Relaxed crystal structures

V4AlSi2As5 (Cmm2), relaxed in r2SCAN:
{"group": "Cmm2", "cell": {"a": 6.875, "b": 6.912, "c": 7.469}, "sites": [["As", "4e", 0, 0.251, 0], ["Si", "4d", 0.2484, 0, -0.003], ["V", "2a", 0, 0, 0.2462], ["V", "2b", 0, 0.5, 0.2551], ["Al", "2a", 0, 0, 0.6021], ["As", "2b", 0, 0.5, 0.6151], ["V", "4c", 0.25, 0.25, 0.7524], ["As", "4c", 0.25, 0.25, 0.3983]]}

V16AlSi14As17 (Cmm2), relaxed in r2SCAN:
{"group": "Cmm2", "cell": {"a": 13.604, "b": 13.617, "c": 7.447}, "sites": [["As", "4e", 0, 0.1252, 0], ["Si", "4e", 0, 0.3751, 0.0064], ["Si", "8f", 0.2499, 0.1253, 0.0082], ["Si", "4d", 0.1304, 0, -0.0012], ["Si", "4d", 0.3751, 0, 0.0066], ["Si", "8f", 0.1275, 0.2528, 0.0078], ["V", "2a", 0, 0, 0.2475], ["V", "2b", 0, 0.5, 0.2594], ["V", "4c", 0.25, 0.25, 0.2619], ["V", "4d", 0.25, 0, 0.2591], ["V", "4e", 0, 0.2505, 0.2594], ["Al", "2a", 0, 0, 0.6053], ["As", "2b", 0, 0.5, 0.6218], ["As", "4c", 0.25, 0.25, 0.6213], ["As", "4d", 0.2487, 0, 0.6214], ["As", "4e", 0, 0.2499, 0.6189], ["V", "8f", 0.1276, 0.1278, 0.7543], ["V", "8f", 0.3751, 0.1248, 0.7538], ["As", "8f", 0.1219, 0.1212, 0.3973], ["As", "8f", 0.3748, 0.125, 0.392]]}
